Relaxed structures from a DFT study of the aqueous equilibrium [In(C6H5O7)(H2O)4] ⇌ [In(C6H5O7)(OH)(H2O)2]⁻ + H2O + H⁺; ligand, in any protonation state: citrate

They can include metastable forms and fragments. Learned potentials proposed many of the starting structures.

A dissolved species (6 C, 13 H, 1 In and 11 O atoms, singlet), relaxed in B3LYP-D4 in a continuum of water:
31
pbc="F F F"
In -1.375 -0.999 -0.876
O 1.752 1.705 2.33
C 1.147 0.851 1.359
C 1.245 1.593 0.016
C 0.348 2.801 -0.066
O -0.434 3.006 -0.987
O 0.435 3.675 0.928
C 1.929 -0.493 1.304
C 1.167 -1.613 0.616
O 0.747 -1.382 -0.588
O 0.923 -2.667 1.228
C -0.325 0.591 1.818
O -1.184 0.169 0.971
O -0.58 0.818 3.009
H 1.038 0.924 -0.819
H 2.287 1.94 -0.081
H 2.159 -0.797 2.333
H 2.875 -0.314 0.768
O -1.028 0.706 -2.3
O -1.108 -2.332 -2.706
O -1.639 -2.892 0.372
O -3.42 -0.9 -1.037
H -1.917 -3.653 -0.164
H -0.823 1.584 -1.878
H -0.185 -2.409 -3.004
H -3.66 -0.173 -1.63
H 1.246 1.569 3.157
H 1.04 3.321 1.625
H -0.307 0.539 -2.93
H -1.617 -2.055 -3.487
H -0.737 -3.111 0.72

A dissolved species (6 C, 11 H, 1 In and 10 O atoms, singlet), relaxed in B3LYP-D4 in a continuum of water:
28
pbc="F F F"
In 0.891 1.231 0.928
O 0.122 0.17 -0.723
C -0.576 -0.983 -0.302
C -2.042 -0.634 0.026
C -2.25 0.441 1.058
O -1.389 1.203 1.501
O -3.503 0.53 1.46
C -0.564 -2.011 -1.456
C 0.817 -2.307 -2.012
O 1.134 -3.4 -2.461
O 1.663 -1.29 -2.027
C 0.09 -1.613 0.974
O -0.173 -2.782 1.282
O 0.865 -0.845 1.653
H -2.526 -0.263 -0.895
H -2.606 -1.525 0.337
H -1.041 -2.952 -1.16
H -1.147 -1.586 -2.291
O 3.005 1.081 0.085
O 1.448 2.372 2.527
O 0.453 3.128 -0.245
H -3.604 1.262 2.102
H 1.191 -0.503 -1.553
H 3.055 0.758 -0.832
H 3.51 1.911 0.103
H 1.693 1.794 3.266
H 0.365 2.981 -1.202
H 1.117 3.831 -0.144

A dissolved species (6 C, 13 H, 1 In and 11 O atoms, singlet), relaxed in B3LYP-D4 in a continuum of water:
31
pbc="F F F"
In 1.317 -1.042 0.873
O -2.943 1.23 -1.139
C -1.652 0.7 -0.837
C -0.833 1.868 -0.264
C -1.291 2.306 1.103
O -0.54 2.435 2.062
O -2.585 2.561 1.243
C -1.002 0.163 -2.144
C 0.177 -0.765 -1.901
O 1.142 -0.308 -1.167
O 0.159 -1.924 -2.351
C -1.856 -0.473 0.176
O -0.868 -0.875 0.881
O -2.995 -0.959 0.238
H 0.229 1.627 -0.237
H -0.967 2.718 -0.953
H -1.77 -0.377 -2.712
H -0.667 1.029 -2.736
O 3.549 -1.019 0.411
O 1.124 -3.094 -0.11
O 1.74 0.991 1.737
O 1.507 -1.992 2.684
H -3.578 0.505 -0.964
H -3.061 2.328 0.408
H 3.754 -1.228 -0.517
H 4.061 -1.652 0.944
H 0.886 -2.919 -1.056
H 1.964 -3.583 -0.125
H 0.94 1.562 1.896
H 2.343 1.523 1.193
H 1.718 -1.336 3.365

A dissolved species (6 C, 11 H, 1 In and 10 O atoms, singlet), relaxed in B3LYP-D4 in a continuum of water:
28
pbc="F F F"
In 1.022 1.177 0.868
O 0.206 0.059 -0.723
C -0.66 -0.947 -0.241
C -2.078 -0.379 -0.031
C -2.189 0.805 0.891
O -1.256 1.489 1.317
O -3.436 1.091 1.21
C -0.733 -2.074 -1.295
C 0.62 -2.603 -1.735
O 0.803 -3.765 -2.072
O 1.601 -1.717 -1.776
C -0.142 -1.53 1.122
O -0.574 -2.619 1.52
O 0.7 -0.808 1.769
H -2.464 -0.037 -1.007
H -2.771 -1.157 0.323
H -1.35 -2.91 -0.948
H -1.209 -1.658 -2.2
O 3.158 0.696 0.272
O 1.688 2.313 2.429
O 0.91 2.95 -0.566
H -3.469 1.887 1.778
H 1.22 -0.831 -1.407
H 3.23 0.112 -0.503
H 3.708 1.472 0.071
H 0.932 2.688 2.904
H 0.911 2.696 -1.504
H 1.625 3.602 -0.465

A dissolved species (6 C, 11 H, 1 In and 10 O atoms, singlet), relaxed in B3LYP-D4 in a continuum of water:
28
pbc="F F F"
In 0.802 -1.24 0.388
O -0.427 -0.018 -0.808
C -0.693 1.159 -0.058
C -1.168 2.25 -1.041
C -0.229 2.481 -2.211
O 0.419 1.415 -2.652
O -0.093 3.571 -2.751
C -1.803 0.903 0.984
C -1.606 -0.171 2.059
O -0.7 -1.087 1.932
O -2.375 -0.153 3.032
C 0.598 1.646 0.689
O 1.502 0.755 0.916
O 0.692 2.826 1.048
H -2.127 1.918 -1.473
H -1.345 3.204 -0.532
H -2.707 0.603 0.428
H -2.051 1.841 1.502
O 2.165 -2.187 1.858
O 0.087 -3.262 -0.223
O 2.461 -1.57 -1.075
H 0.174 0.631 -2.021
H 1.743 -2.395 2.71
H 2.579 -3.015 1.555
H -0.726 -3.532 0.239
H -0.109 -3.346 -1.173
H 2.384 -2.383 -1.604
H 2.551 -0.843 -1.716

A dissolved species (6 C, 13 H, 1 In and 11 O atoms, singlet), relaxed in B3LYP-D4 in a continuum of water:
31
pbc="F F F"
In -0.99 0.148 -1.806
O 0.823 0.572 -0.499
C 0.707 0.179 0.879
C 1.904 -0.734 1.247
C 2.2 -1.828 0.216
O 2.413 -2.994 0.585
O 2.233 -1.433 -1.01
C 0.719 1.493 1.699
C 0.975 1.438 3.199
O 1.689 2.269 3.743
O 0.372 0.511 3.92
C -0.635 -0.575 1.094
O -1.394 -0.787 0.095
O -0.925 -0.933 2.252
H 2.801 -0.096 1.301
H 1.744 -1.179 2.234
H -0.241 2.016 1.557
H 1.504 2.127 1.269
O -2.032 1.959 -0.93
O -2.925 -0.8 -2.445
O -0.548 1.255 -3.464
O 0.029 -1.752 -2.511
H -2.529 2.498 -1.568
H 0.89 -1.845 -2.019
H -0.038 0.712 -4.084
H -3.392 -0.321 -3.152
H -3.573 -0.913 -1.728
H -0.168 -0.125 3.34
H -2.651 1.76 -0.207
H 1.523 -0.066 -0.892
H -0.482 -2.555 -2.313

A dissolved species (6 C, 15 H, 1 In and 12 O atoms, singlet), relaxed in B3LYP-D4 in a continuum of water:
34
pbc="F F F"
In 0.755 1.278 -1.628
O -2.174 -2.599 2.051
C -1.441 -1.558 1.422
C -2.442 -0.749 0.535
C -1.842 0.491 -0.098
O -1.119 0.301 -1.144
O -2.036 1.613 0.42
C -0.337 -2.185 0.545
C 0.941 -2.565 1.243
O 2.052 -2.239 0.848
O 0.77 -3.312 2.333
C -0.884 -0.617 2.535
O 0.052 0.179 2.24
O -1.437 -0.708 3.655
H -2.8 -1.427 -0.253
H -3.286 -0.459 1.174
H -0.761 -3.099 0.099
H -0.068 -1.515 -0.274
O -0.199 2.448 -3.33
O 2.589 2.615 -1.865
O -0.023 3.01 -0.456
O 1.381 -0.206 -2.909
O 1.671 0.546 0.253
H -2.351 -2.269 2.955
H 1.637 -3.512 2.735
H -0.217 3.412 -3.205
H 0.221 2.299 -4.194
H 3.31 2.381 -1.255
H 2.979 2.577 -2.755
H 0.561 3.285 0.272
H -0.861 2.639 -0.033
H 2.336 -0.122 -3.053
H 0.985 0.425 0.989
H 2.039 -0.356 0.15

A dissolved species (6 C, 11 H, 1 In and 10 O atoms, singlet), relaxed in B3LYP-D4 in a continuum of water:
28
pbc="F F F"
In 0.803 1.789 0.24
O 0.802 -0.459 0.127
C -0.192 -0.896 -0.82
C -1.608 -0.796 -0.219
C -2.119 0.546 0.311
O -1.309 1.518 0.562
O -3.337 0.64 0.527
C 0.125 -2.34 -1.235
C 0.252 -3.288 -0.067
O 0.544 -2.947 1.071
O 0.051 -4.555 -0.405
C -0.081 0.048 -2.05
O 0.443 1.202 -1.842
O -0.525 -0.335 -3.136
H -1.677 -1.492 0.633
H -2.331 -1.152 -0.967
H 1.095 -2.368 -1.759
H -0.632 -2.715 -1.934
O 0.847 1.807 2.511
O 0.195 3.939 -0.09
O 2.817 2.144 0.104
H 0.847 4.594 0.21
H 0.001 2.049 2.926
H 3.099 2.719 0.831
H 0.199 -5.135 0.368
H -0.649 4.19 0.324
H 0.823 -1.099 0.873
H 1.516 2.391 2.905

A dissolved species (6 C, 13 H, 1 In and 11 O atoms, singlet), relaxed in B3LYP-D4 in a continuum of water:
31
pbc="F F F"
In 0.147 0.063 -1.332
O -0.435 -0.682 0.594
C 0.042 0.188 1.598
C 1.548 -0.037 1.845
C 2.541 0.148 0.693
O 2.15 0.144 -0.54
O 3.742 0.258 0.987
C -0.731 -0.109 2.902
C -2.241 -0.113 2.741
O -3.008 0.206 3.642
O -2.695 -0.522 1.569
C -0.19 1.673 1.167
O -0.349 1.867 -0.089
O -0.186 2.574 2.021
H 1.671 -1.083 2.174
H 1.891 0.595 2.676
H -0.455 -1.125 3.234
H -0.459 0.587 3.703
O -0.241 -2.283 -1.508
O 0.497 1.942 -2.629
O 1.204 -0.59 -3.266
O -1.865 0.059 -2.301
H -1.857 -0.693 0.967
H 0.494 -2.809 -1.865
H -0.305 -2.529 -0.568
H 0.3 1.852 -3.576
H -0.02 2.7 -2.31
H 0.786 -1.331 -3.736
H 2.12 -0.871 -3.098
H -2.125 -0.796 -2.683
H -1.972 0.716 -3.011

A dissolved species (6 C, 13 H, 1 In and 11 O atoms, singlet), relaxed in B3LYP-D4 in a continuum of water:
31
pbc="F F F"
In 1.119 1.195 0.821
O -0.47 0.628 -0.884
C -0.619 -0.8 -0.929
C -1.532 -1.193 0.242
C -1.149 -0.85 1.685
O -0.216 -0.001 1.958
O -1.801 -1.404 2.581
C -1.283 -1.145 -2.282
C -1.881 -2.532 -2.481
O -2.997 -2.677 -2.961
O -1.143 -3.578 -2.168
C 0.789 -1.438 -0.775
O 1.695 -0.721 -0.264
O 0.959 -2.625 -1.141
H -1.698 -2.279 0.218
H -2.514 -0.723 0.068
H -2.097 -0.425 -2.435
H -0.544 -0.993 -3.088
O -0.597 2.823 0.804
O 1.364 2.38 2.818
O 2.354 2.399 -0.293
O 2.897 0.231 1.967
H 3.543 0.859 2.329
H 1.912 3.246 -0.455
H -0.278 3.74 0.832
H 1.772 3.251 2.676
H 3.4 -0.367 1.389
H 0.514 2.565 3.253
H -1.14 2.758 0
H -0.251 -3.278 -1.758
H -0.11 0.954 -1.728

A dissolved species (6 C, 11 H, 1 In and 10 O atoms, singlet), relaxed in B3LYP-D4 in a continuum of water:
28
pbc="F F F"
In 0.764 0.214 1.793
O 0.499 0.332 -0.489
C -0.915 0.208 -0.766
C -1.135 -0.186 -2.234
C -0.693 -1.575 -2.623
O 0.378 -1.988 -1.932
O -1.215 -2.246 -3.489
C -1.553 1.588 -0.538
C -1.406 2.306 0.807
O -2.128 3.296 0.994
O -0.539 1.92 1.68
C -1.541 -0.852 0.192
O -0.92 -1.077 1.293
O -2.597 -1.399 -0.14
H -0.57 0.519 -2.867
H -2.194 -0.082 -2.497
H -1.133 2.275 -1.291
H -2.628 1.513 -0.751
O 2.526 1.561 1.376
O 2.163 -1.503 1.263
O 0.984 0.154 3.828
H 0.962 -0.433 -0.885
H 0.661 -2.878 -2.218
H 2.769 1.616 0.436
H 3.341 1.315 1.846
H 2.916 -1.596 1.873
H 1.716 -2.367 1.262
H 1.486 -0.636 4.078

A dissolved species (6 C, 13 H, 1 In and 11 O atoms, singlet), relaxed in B3LYP-D4 in a continuum of water:
31
pbc="F F F"
In 0.58 0.332 -1.255
O -0.391 0.539 0.762
C -1.001 -0.719 1.113
C -2.416 -0.719 0.53
C -2.563 -0.439 -0.969
O -1.556 -0.044 -1.669
O -3.693 -0.581 -1.466
C -1.007 -0.817 2.648
C 0.384 -0.623 3.272
O 0.696 -1.273 4.286
O 1.143 0.25 2.711
C -0.197 -1.917 0.513
O 0.609 -1.669 -0.459
O -0.387 -3.048 0.971
H -3.001 0.058 1.048
H -2.908 -1.679 0.744
H -1.434 -1.774 2.966
H -1.653 -0.013 3.037
O 0.192 0.807 -3.458
O 0.614 2.555 -1.168
O 2.384 -0.423 -2.394
O 2.463 0.572 0.18
H 1.039 2.916 -0.37
H 2.86 1.458 0.186
H -0.762 0.96 -3.571
H 2.615 0.042 -3.216
H 3.181 -0.399 -1.835
H 2.223 0.384 1.113
H 0.641 1.59 -3.821
H 0.304 0.678 1.498
H 1.04 2.995 -1.925

A dissolved species with 12 outer waters (6 C, 35 H, 1 In and 22 O atoms, singlet), relaxed in B3LYP-D4 in a continuum of water:
64
pbc="F F F"
In 0.491 -0.237 0.336
O -0.731 1.126 -0.785
C -0.906 2.32 -0.029
C -1.26 3.463 -1.01
C -0.334 3.531 -2.212
O 0.023 2.366 -2.71
O 0.038 4.585 -2.722
C -2.046 2.122 0.991
C -1.946 0.951 1.973
O -1.152 -0.036 1.767
O -2.707 0.978 2.963
C 0.398 2.681 0.758
O 1.207 1.714 1.005
O 0.576 3.845 1.138
H -2.268 3.265 -1.412
H -1.281 4.433 -0.504
H -2.977 1.954 0.425
H -2.194 3.041 1.575
O 1.551 -1.417 1.839
O -0.265 -2.034 -0.68
O 2.349 -0.377 -0.841
H -0.276 1.638 -1.981
H 1.056 -1.532 2.701
H 1.637 -2.344 1.48
H -1.27 -2.122 -0.683
H 0.055 -2.079 -1.623
H 2.643 -1.322 -0.974
H 2.254 -0.008 -1.764
O -2.011 0.171 7.269
H -1.127 0.11 7.665
H -2.596 -0.254 7.916
O 2.96 -2.938 -1.397
H 2.557 -3.438 -0.661
H 2.267 -2.914 -2.09
O 1.322 -3.872 0.754
H 0.906 -4.269 1.56
H 0.587 -3.468 0.247
O 1.962 0.427 -3.371
H 1.296 1.137 -3.3
H 2.707 0.869 -3.852
O 0.124 -4.595 3.105
H 0.184 -3.715 3.55
H 0.602 -5.207 3.684
O 0.306 -2.014 4.118
H -0.582 -1.617 4.359
H 0.865 -1.908 4.903
O -2.881 -2.159 -0.625
H -3.072 -1.317 -1.119
H -3.262 -2.87 -1.161
O -3.068 0.242 -1.838
H -2.211 0.581 -1.469
H -2.929 0.19 -2.795
O 3.769 2.044 -4.605
H 3.206 2.858 -4.595
H 3.933 1.865 -5.544
O -2.094 -1.026 4.739
H -2.332 -0.305 4.103
H -2.082 -0.605 5.627
O 0.87 -2.119 -3.119
H 0.427 -2.472 -3.906
H 1.223 -1.235 -3.371
O 2.209 4.336 -4.505
H 1.88 4.596 -5.379
H 1.422 4.388 -3.915

A dissolved species with 12 outer waters (6 C, 37 H, 1 In and 23 O atoms, singlet), relaxed in B3LYP-D4 in a continuum of water:
67
pbc="F F F"
In 0.535 -0.55 0.351
O -0.737 1.011 -0.489
C -1.305 1.814 0.528
C -1.689 3.177 -0.095
C -0.526 3.84 -0.803
O 0.275 3.026 -1.463
O -0.324 5.051 -0.787
C -2.562 1.145 1.109
C -2.425 -0.282 1.63
O -1.33 -0.918 1.553
O -3.457 -0.804 2.132
C -0.249 2.037 1.656
O 0.67 1.16 1.761
O -0.327 3.044 2.385
H -2.465 2.992 -0.856
H -2.1 3.864 0.652
H -3.33 1.117 0.319
H -2.979 1.758 1.922
O 2.719 -0.487 1.137
O 0.968 -2.515 1.325
O 1.76 -0.262 -1.5
H -0.028 2.046 -1.221
H 3.271 -1.124 0.648
H 3.165 0.398 1.123
H 1.788 -2.892 0.913
H 0.236 -3.169 1.177
H 1.236 -0.234 -2.346
H 2.265 0.6 -1.473
O -0.533 -1.994 -1.096
H -1.12 -1.5 -1.717
H 0.124 -2.517 -1.626
O 0.333 -5.799 -0.88
H -0.22 -6.4 -1.402
H -0.293 -5.318 -0.29
O 3.003 2.122 -1.426
H 3.355 2.15 -0.505
H 2.204 2.68 -1.408
O -5.792 0.6 2.41
H -6.367 0.02 2.93
H -4.948 0.093 2.309
O 3.811 1.996 1.192
H 4.738 2.125 1.443
H 3.291 2.71 1.656
O 2.363 5.522 -0.079
H 1.461 5.421 -0.453
H 2.938 5.047 -0.698
O -1.983 -0.163 -2.469
H -2.94 -0.058 -2.562
H -1.688 0.402 -1.698
O 0.394 -0.087 -3.829
H -0.543 -0.113 -3.529
H 0.506 -0.879 -4.377
O 2.361 4.003 2.257
H 1.438 3.702 2.402
H 2.322 4.575 1.455
O -3.192 -3.516 2.379
H -3.309 -2.531 2.315
H -4.055 -3.89 2.147
O 1.369 -3.612 -2.111
H 1.561 -3.732 -3.053
H 1.012 -4.479 -1.785
O -1.159 -4.058 0.634
H -1.919 -3.925 1.257
H -1.243 -3.353 -0.042
O 3.193 -3.04 -0.121
H 3.789 -3.79 0.021
H 2.68 -3.257 -0.936

A dissolved species (6 C, 10 H, 1 In and 10 O atoms, charge -1, singlet), relaxed in B3LYP-D4 in a continuum of water:
27
pbc="F F F"
In -0.153 -0.999 1.559
O 0.58 -0.174 -0.368
C -0.241 0.957 -0.72
C 0.277 2.187 0.036
C 0.357 2.15 1.565
O 0.267 1.034 2.207
O 0.552 3.229 2.149
C -0.122 1.161 -2.24
C -0.4 -0.109 -3.056
O -0.911 -0.006 -4.189
O -0.046 -1.219 -2.52
C -1.727 0.678 -0.327
O -1.936 -0.244 0.544
O -2.62 1.361 -0.841
H 1.304 2.387 -0.314
H -0.324 3.064 -0.245
H 0.915 1.463 -2.463
H -0.781 1.972 -2.568
O -0.443 -2.964 0.432
O 2.03 -1.541 1.882
O -0.824 -1.895 3.275
H 0.446 -0.815 -1.174
H -0.433 -2.863 -0.536
H 0.219 -3.647 0.632
H 2.573 -1.438 1.081
H 2.179 -2.453 2.185
H -0.736 -1.276 4.016

A dissolved species (6 C, 12 H, 1 In and 11 O atoms, charge -1, singlet), relaxed in B3LYP-D4 in a continuum of water:
30
pbc="F F F"
In 0.816 1.244 0.667
O -0.667 0.4 -0.81
C -1.349 -0.739 -0.273
C -2.577 -1.017 -1.155
C -2.261 -1.097 -2.659
O -1.293 -0.385 -3.094
O -2.986 -1.816 -3.38
C -0.417 -1.97 -0.252
C 0.904 -1.917 0.517
O 1.469 -0.792 0.808
O 1.44 -2.999 0.806
C -1.758 -0.373 1.173
O -1.093 0.577 1.713
O -2.656 -1.018 1.735
H -3.077 -1.939 -0.837
H -3.298 -0.191 -1.031
H -0.979 -2.837 0.122
H -0.139 -2.205 -1.293
O 1.119 1.433 3.008
O 3.119 1.599 1.099
O 0.486 3.264 0.479
O 1.794 1.428 -1.497
H -0.699 0.266 -1.823
H 0.447 0.886 3.447
H 1.978 1.104 3.319
H 3.465 2.392 0.657
H 3.676 0.867 0.784
H 0.1 3.598 1.302
H 1.689 0.617 -2.022
H 2.745 1.621 -1.512

A dissolved species (6 C, 8 H, 1 In and 9 O atoms, charge -1, singlet), relaxed in B3LYP-D4 in a continuum of water:
24
pbc="F F F"
In -1.448 -0.577 1.131
O -0.648 -0.469 -0.834
C 0.586 0.218 -0.735
C 1.41 -0.082 -2.006
C 1.556 -1.561 -2.313
O 2.539 -2.032 -2.871
O 0.529 -2.324 -1.978
C 0.356 1.742 -0.638
C -0.502 2.317 0.493
O -1.303 1.565 1.18
O -0.434 3.538 0.697
C 1.38 -0.258 0.531
O 0.684 -0.796 1.475
O 2.602 -0.087 0.596
H 0.877 0.361 -2.864
H 2.405 0.374 -1.96
H -0.145 2.054 -1.571
H 1.323 2.266 -0.613
O -1.56 -0.593 3.407
O -3.125 -1.708 0.948
H -0.154 -1.712 -1.487
H -0.979 0.063 3.829
H -2.451 -0.418 3.756
H -3.498 -1.881 1.826

A dissolved species (6 C, 10 H, 1 In and 10 O atoms, charge -1, singlet), relaxed in B3LYP-D4 in a continuum of water:
27
pbc="F F F"
In -0.148 -0.932 1.592
O 0.606 -0.125 -0.331
C -0.211 1.004 -0.702
C 0.305 2.24 0.044
C 0.382 2.212 1.575
O 0.281 1.103 2.225
O 0.584 3.294 2.15
C -0.083 1.186 -2.224
C -0.368 -0.095 -3.022
O -0.876 -0.006 -4.157
O -0.022 -1.199 -2.468
C -1.702 0.735 -0.317
O -1.921 -0.174 0.566
O -2.588 1.413 -0.848
H 1.332 2.438 -0.305
H -0.297 3.114 -0.244
H 0.957 1.477 -2.446
H -0.735 1.997 -2.567
O -0.482 -2.889 0.442
O 2.019 -1.528 1.912
O -0.781 -1.636 3.409
H 0.474 -0.776 -1.13
H -0.54 -2.757 -0.521
H 0.21 -3.56 0.573
H 2.536 -1.609 1.092
H 2.136 -2.37 2.384
H -1.067 -2.557 3.318

A dissolved species with 12 outer waters (6 C, 34 H, 1 In and 22 O atoms, charge -1, singlet), relaxed in B3LYP-D4 in a continuum of water:
63
pbc="F F F"
In -0.132 -0.414 0.998
O 0.565 0.5 -0.928
C -0.102 1.761 -1.124
C 0.701 2.84 -0.387
C 0.952 2.625 1.102
O 0.608 1.544 1.681
O 1.521 3.551 1.729
C -0.152 2.061 -2.638
C -0.739 0.913 -3.456
O -1.6 1.138 -4.335
O -0.3 -0.257 -3.177
C -1.552 1.696 -0.548
O -1.849 0.695 0.199
O -2.342 2.605 -0.834
H 1.688 2.926 -0.867
H 0.206 3.815 -0.51
H 0.883 2.211 -2.983
H -0.711 2.986 -2.816
O -0.948 -2.262 0.141
O 1.906 -1.248 1.157
O -0.59 -0.958 2.959
H 0.342 -0.049 -1.749
H -1.3 -2.272 -0.799
H -0.392 -3.07 0.292
H 2.16 -1.774 0.338
H 1.855 -1.92 1.887
H -1.544 -1.052 3.1
O 1.637 -2.235 -3.395
H 1.223 -2.99 -3.84
H 0.958 -1.528 -3.413
O -2.03 -2.17 -2.279
H -1.428 -1.511 -2.694
H -2.805 -1.631 -1.979
O 0.915 0.207 4.911
H 1.278 1.075 4.622
H 0.338 -0.124 4.176
O 2.659 -1.851 5.202
H 2.066 -1.053 5.156
H 2.539 -2.204 6.096
O 2.192 5.92 0.506
H 2.62 6.444 1.198
H 1.953 5.069 0.947
O -2.988 -1.156 -5.138
H -2.879 -1.746 -4.374
H -2.468 -0.356 -4.889
O -4.037 1.699 -2.926
H -3.598 2.174 -2.192
H -3.298 1.531 -3.545
O 2.066 2.697 4.3
H 1.852 3.032 3.393
H 1.735 3.379 4.903
O 2.482 -2.869 -0.849
H 1.888 -3.554 -0.48
H 2.126 -2.65 -1.745
O -4.003 -0.565 -1.253
H -4.11 0.17 -1.899
H -3.402 -0.188 -0.581
O 0.697 -4.313 0.784
H 0.936 -4.019 1.693
H 0.355 -5.216 0.872
O 1.198 -2.974 3.15
H 0.43 -2.346 3.21
H 1.769 -2.742 3.92

A dissolved species with 12 outer waters (6 C, 36 H, 1 In and 23 O atoms, charge -1, singlet), relaxed in B3LYP-D4 in a continuum of water:
66
pbc="F F F"
In -0.643 0.661 -0.222
O -1.231 -1.446 0.618
C -0.378 -2.464 0.082
C -1.034 -3.007 -1.188
C -1.391 -1.98 -2.253
O -1.147 -0.742 -2.052
O -1.914 -2.396 -3.311
C -0.212 -3.596 1.119
C 0.295 -3.087 2.467
O 1.282 -3.634 3.017
O -0.342 -2.099 2.959
C 1.014 -1.856 -0.254
O 1.139 -0.58 -0.149
O 1.936 -2.603 -0.603
H -0.382 -3.762 -1.651
H -1.964 -3.526 -0.908
H -1.206 -4.041 1.283
H 0.449 -4.37 0.718
O -1.29 0.861 2.059
O 0.206 1.819 -2.054
O -2.506 1.537 -0.454
O 0.748 2.259 0.541
H -1.084 -1.458 1.608
H -1.736 1.728 2.177
H -0.582 0.793 2.737
H -0.13 1.528 -2.933
H 1.205 1.833 -2.091
H -2.631 1.923 -1.343
H 1.323 2.07 1.324
H 0.302 3.136 0.699
O 3.596 0.565 0.179
H 3.403 1.024 1.021
H 2.774 0.042 0.032
O 3.169 -4.497 1.154
H 2.536 -4.31 1.883
H 2.832 -3.92 0.441
O 0.677 0.14 3.921
H 0.347 -0.77 3.682
H 0.428 0.288 4.845
O 2.885 1.932 -2.102
H 3.164 2.86 -2.076
H 3.216 1.537 -1.256
O -2.963 2.879 -3.019
H -2.453 2.227 -3.545
H -2.292 3.54 -2.749
O -0.789 4.388 -1.987
H -0.327 3.515 -2.019
H -0.285 4.972 -2.573
O -2.728 3.171 1.557
H -3.642 3.377 1.801
H -2.765 2.598 0.722
O -0.535 4.61 0.773
H -1.394 4.254 1.102
H -0.657 4.685 -0.201
O -2.468 -5.052 -3.655
H -2.265 -4.091 -3.531
H -2.894 -5.103 -4.523
O 2.467 1.668 2.548
H 2.748 2.412 3.102
H 1.908 1.095 3.125
O 3.046 -1.744 4.104
H 2.438 -2.445 3.778
H 2.479 -0.955 4.13
O -1.311 0.916 -4.132
H -1.361 0.164 -3.483
H -1.079 0.529 -4.989
